Relaxed point defects in AgAlSe2 (I-42d)

Each is one defect in a periodic cell, named by the atoms that it adds and removes. Nearby atoms may have rearranged, and its site needn't be the most stable one. Unless it was free, the lattice is the bulk crystal's, which may come from another functional.

One interstitial S atom (Ag12Al12SSe24, charge -2), loosely relaxed in r2SCAN:
49
Lattice="-9.0043 3.0014 -5.4641 -3.0014 9.0043 5.4641 3.0014 9.0043 -5.4641" pbc="T T T"
Al -2.938 11.86 -8.199
Ag -6.371 9.079 -7.6
Se -4.5 10.678 -6.796
Se -7.511 13.341 -6.815
Se -7.838 7.108 -6.199
Ag -2.814 8.962 -5.59
Al -5.986 12.051 -5.489
Al -5.947 6.005 -5.422
Se -1.268 10.596 -4.15
Se -7.132 4.388 -4.073
Se -4.634 7.552 -4.148
Se 1.291 7.733 -4.08
Se -7.229 10.597 -4.051
Se -4.67 13.491 -4.135
Se -7 16.524 -4.064
Ag -9.037 5.892 -2.931
Ag -3.107 5.925 -2.756
Al -5.974 8.99 -2.792
Al -0.034 9.112 -2.766
Ag -3.176 11.782 -2.793
Al -0.035 14.971 -2.78
Ag -9.152 11.896 -2.688
Al -5.81 15.059 -2.703
Ag -2.996 17.927 -2.569
Se -1.664 13.702 -1.71
Se -1.462 1.816 -1.534
Se -7.536 7.705 -1.547
Se -1.599 7.79 -1.503
Se -7.589 13.85 -1.544
Se -4.549 4.22 -1.342
Se -10.591 10.205 -1.278
Se -4.632 10.261 -1.288
Se -4.313 16.118 -1.198
Ag -0.05 12.089 -0.195
Al -2.916 3.006 -0.084
Ag -6.067 6.05 -0.092
Ag -6.232 12.192 -0.059
Ag -0.054 0.207 -0.021
Ag -0.067 6.358 0.021
Al -8.913 8.972 -0.036
Al -3.075 8.954 -0.008
Al -2.68 14.734 0.291
Se -1.703 4.571 1.286
Se -4.337 7.453 1.32
Se -1.77 10.337 1.33
Se -7.606 10.446 1.34
Se -4.46 13.46 1.345
S -1.191 13.536 1.563
Al -2.761 12.235 2.586

One interstitial S atom (Ag12Al12SSe24), relaxed in r2SCAN:
49
Lattice="-9.0043 3.0014 -5.4641 -3.0014 9.0043 5.4641 3.0014 9.0043 -5.4641" pbc="T T T"
Se -5.153 13.328 -8.871
Al -3.125 12.031 -8.241
Ag -5.838 8.979 -8.132
Ag -6.443 15.449 -7.872
Se -7.469 7.319 -6.838
Se -7.467 13.155 -6.784
Se -4.333 10.567 -6.702
Al -5.756 6.146 -5.682
Ag -8.93 9.094 -5.492
Al -5.87 11.91 -5.474
Ag -8.884 15.035 -5.535
Ag -2.808 8.879 -5.351
S -6.417 4.175 -4.88
Se -4.569 13.506 -4.241
Se -7.186 16.524 -4.167
Se -4.655 7.481 -4.06
Se -7.219 10.518 -4.079
Se -1.173 10.515 -4.076
Se 1.226 7.307 -3.984
Al -5.798 15.044 -2.901
Ag -2.91 5.914 -2.751
Ag -2.978 11.994 -2.754
Al 0.021 8.942 -2.736
Al -5.946 9.015 -2.749
Ag -8.982 12.009 -2.741
Se -7.316 13.806 -1.594
Se -4.522 4.258 -1.447
Se -1.527 7.729 -1.383
Se -7.456 7.79 -1.361
Se -10.509 10.332 -1.356
Se -4.481 10.314 -1.372
Se -1.448 13.711 -1.399
Se -4.38 16.261 -1.401
Se -1.402 1.781 -1.312
Al -3.012 3.028 -0.055
Ag -5.858 6.078 -0.08
Al -2.974 9.049 -0.009
Al -8.943 9.084 -0.01
Ag -6.135 11.97 -0.046
Al -2.992 14.907 -0.014
Ag -0.251 17.819 0.01
Se -1.794 4.651 1.242
Se -1.643 10.535 1.322
Se -4.284 13.39 1.303
Se -4.273 7.596 1.377
Se -7.692 10.456 1.466
Al -3.013 6.074 2.721
Al -2.929 12.001 2.706
Ag -5.913 9.087 2.823

One interstitial S atom (Ag12Al12SSe24, charge +2), relaxed in r2SCAN:
49
Lattice="-9.0043 3.0014 -5.4641 -3.0014 9.0043 5.4641 3.0014 9.0043 -5.4641" pbc="T T T"
Ag -5.932 8.813 -8.18
Al -2.797 11.844 -8.122
Ag -6.55 15.293 -7.724
Se -4.514 10.719 -6.952
Se -7.497 7.267 -6.732
Se -7.551 13.151 -6.747
Al -5.774 6.136 -5.567
Ag -2.938 9.14 -5.546
Ag -8.927 9.128 -5.447
Al -5.882 11.972 -5.436
S -6.629 4.393 -4.225
Se -4.598 13.514 -4.164
Se -7.215 16.467 -4.161
Se -8.773 4.508 -4.053
Se -4.598 7.585 -4.12
Se -1.184 10.505 -4.103
Se -7.218 10.551 -4.068
Se 1.226 7.298 -3.984
Ag -2.982 5.984 -2.772
Al -0.042 8.908 -2.751
Al -5.963 9.007 -2.759
Al -5.906 14.986 -2.81
Ag -9.02 11.978 -2.69
Ag -2.975 11.961 -2.744
Ag -2.925 17.972 -2.503
Se -7.427 13.734 -1.45
Se -1.482 1.848 -1.409
Se -7.506 7.729 -1.421
Se -1.533 7.705 -1.358
Se -4.488 10.289 -1.378
Se -1.499 13.737 -1.412
Se -4.466 4.293 -1.347
Se -10.523 10.351 -1.275
Se -4.502 16.251 -1.336
Ag -0.609 17.723 -0.337
Ag 0.046 12.045 -0.139
Ag -5.933 6.104 -0.026
Al -8.955 9.02 0.008
Al -2.986 9.046 -0.008
Ag -6.007 12.002 -0.05
Al -3.04 14.911 -0.003
Al -2.982 3.089 0.06
Se -1.733 4.674 1.335
Se -1.614 10.521 1.316
Se -4.277 7.594 1.395
Se -7.556 10.4 1.4
Se -4.29 13.421 1.375
Al -2.859 12.027 2.672
Al -3.015 6.099 2.757

One interstitial S atom (Ag12Al12SSe24, charge -1, atomic moments summing to 0.7 μB), relaxed in r2SCAN:
49
Lattice="-9.0043 3.0014 -5.4641 -3.0014 9.0043 5.4641 3.0014 9.0043 -5.4641" pbc="T T T"
Al -2.977 11.894 -8.212
Ag -6.437 9.143 -7.746
Se -4.526 10.678 -6.815
Se -7.516 13.341 -6.816
Se -7.749 7.212 -6.336
Ag -2.826 8.958 -5.598
Al -5.985 12.051 -5.476
Al -5.94 6.016 -5.418
Se -1.27 10.574 -4.162
Se -7.178 4.43 -4.096
Se -4.639 7.567 -4.147
Se 1.274 7.715 -4.104
Se -7.234 10.593 -4.053
Se -4.656 13.493 -4.135
Se -7.045 16.513 -4.054
Ag -9.014 5.925 -2.876
Al -5.971 9.002 -2.78
Al -0.042 9.109 -2.757
Ag -3.133 11.832 -2.789
Ag -3.141 5.942 -2.711
Al -5.833 15.026 -2.71
Ag -9.099 11.897 -2.647
Ag -2.989 17.957 -2.599
Se -1.58 13.642 -1.636
Se -1.445 1.804 -1.504
Se -7.513 7.707 -1.511
Se -1.592 7.782 -1.491
Se -7.573 13.829 -1.509
Se -4.567 4.211 -1.338
Se -10.568 10.193 -1.29
Se -4.594 10.272 -1.302
Se -4.317 16.129 -1.25
Ag -0.013 0.147 -0.063
Al -2.929 3.001 -0.083
Ag -6.03 6.063 -0.065
Ag -6.212 12.105 -0.082
Al -8.919 8.96 -0.026
Al -3.059 8.962 -0.008
Ag 0.001 12.036 -0.035
Ag -0.085 6.349 0.05
Al -2.776 14.761 0.231
Se -1.685 4.54 1.285
Se -4.307 7.46 1.349
Se -4.505 13.473 1.347
Se -1.749 10.347 1.363
Se -7.648 10.446 1.362
S -1.249 13.535 1.508
Al -2.844 12.202 2.576
Al -3.002 5.953 2.68

One interstitial S atom (Ag12Al12SSe24, charge +1, atomic moments summing to 0.7 μB), loosely relaxed in r2SCAN:
49
Lattice="-9.0043 3.0014 -5.4641 -3.0014 9.0043 5.4641 3.0014 9.0043 -5.4641" pbc="T T T"
Se -5.637 13.333 -9.184
Ag -5.91 8.878 -8.127
Ag -6.426 15.382 -7.782
Se -4.44 10.739 -6.91
Se -7.497 7.26 -6.751
Se -7.603 13.221 -6.729
Al -5.809 6.075 -5.578
Ag -8.969 9.092 -5.462
Ag -3.015 9.073 -5.475
Al -5.916 12.008 -5.503
S -6.572 4.178 -4.489
Se -4.622 13.519 -4.181
Se -4.643 7.496 -4.083
Se -7.202 10.524 -4.136
Se -1.209 10.494 -4.125
Se -7.207 16.517 -4.148
Se 1.204 7.305 -3.948
Ag -2.929 5.944 -2.757
Al -5.949 9.024 -2.78
Ag -2.96 11.984 -2.774
Al -5.892 15.017 -2.825
Al -5.78 2.886 -2.734
Al -0.044 8.952 -2.727
Ag -8.986 11.927 -2.749
Ag -2.872 17.936 -2.507
Se -7.42 13.746 -1.513
Se -1.494 1.854 -1.389
Se -4.484 4.313 -1.354
Se -1.547 7.72 -1.364
Se -7.477 7.797 -1.393
Se -4.477 10.31 -1.402
Se -1.518 13.765 -1.417
Se -10.542 10.366 -1.291
Se -4.512 16.276 -1.324
Ag -0.581 17.776 -0.225
Ag -6.057 11.995 -0.07
Al -2.99 3.075 0.04
Ag -5.962 6.097 -0.029
Al -8.962 9.069 0.001
Al -2.994 9.056 -0.012
Ag -0.016 12.131 -0.015
Al -3.045 14.941 -0.003
Se -1.764 4.663 1.334
Se -1.648 10.509 1.348
Se -4.285 13.408 1.329
Se -4.28 7.581 1.365
Se -7.527 10.363 1.416
Al -3.021 6.103 2.748
Al -2.909 12.012 2.692
